Relaxed surfaces of ScAlGa2 (P4/mmm)

Miller indices refer to the conventional cell with roughly a = 4.1 Å, c = 4.1 Å. A slab's termination, or an adsorbate's site, needn't be the most stable one. Unless it was free, the lattice is the bulk crystal's, which may come from another functional.

A (221) slab (16 Al, 32 Ga and 16 Sc atoms), relaxed in r2SCAN:
64
Lattice="5.777 0 0 0 17.0968 0 0 0 25.7744" pbc="T T F"
Al 2.889 16.788 7.419
Sc 0 17.009 7.529
Ga 1.383 14.633 8.103
Ga 4.394 14.633 8.103
Ga 1.445 5.961 8.221
Ga 4.332 5.961 8.221
Al 2.889 3.752 8.612
Al 0 12.314 8.635
Sc 0 3.678 8.84
Sc 2.889 12.38 8.872
Ga 1.506 1.363 9.349
Ga 4.271 1.363 9.349
Ga 1.427 10.026 9.315
Ga 4.35 10.026 9.315
Al 2.889 7.725 9.619
Sc 0 7.603 10.078
Al 0 16.065 10.214
Sc 2.889 16.103 10.341
Ga 1.46 5.175 10.802
Ga 4.317 5.175 10.802
Ga 1.404 13.737 10.858
Ga 4.373 13.737 10.858
Al 0 2.767 11.517
Sc 2.889 2.777 11.492
Al 2.889 11.351 11.493
Sc 0 11.398 11.618
Ga 1.449 9.013 12.088
Ga 4.328 9.013 12.088
Ga 1.429 0.422 12.248
Ga 4.348 0.422 12.248
Al 0 6.64 12.768
Sc 2.889 6.637 12.775
Sc 0 15.104 12.999
Al 2.889 15.101 13.006
Ga 1.459 4.222 13.527
Ga 4.318 4.222 13.527
Ga 1.44 12.728 13.686
Ga 4.337 12.728 13.686
Sc 2.889 10.343 14.156
Sc 0 1.867 14.282
Al 2.889 1.877 14.257
Al 0 10.39 14.281
Ga 1.485 8.004 14.917
Ga 4.292 8.004 14.917
Ga 1.428 16.566 14.972
Ga 4.349 16.566 14.972
Sc 0 5.638 15.433
Al 2.889 5.676 15.56
Sc 2.889 14.138 15.696
Al 0 14.016 16.156
Ga 1.382 3.282 16.426
Ga 4.395 3.282 16.426
Ga 1.462 11.715 16.459
Ga 4.315 11.715 16.459
Sc 2.889 0.966 16.934
Sc 0 9.361 16.902
Al 2.889 9.427 17.14
Al 0 0.892 17.163
Ga 1.443 15.78 17.553
Ga 4.334 15.78 17.553
Ga 1.505 7.109 17.672
Ga 4.272 7.109 17.672
Sc 2.889 4.732 18.246
Al 0 4.953 18.355
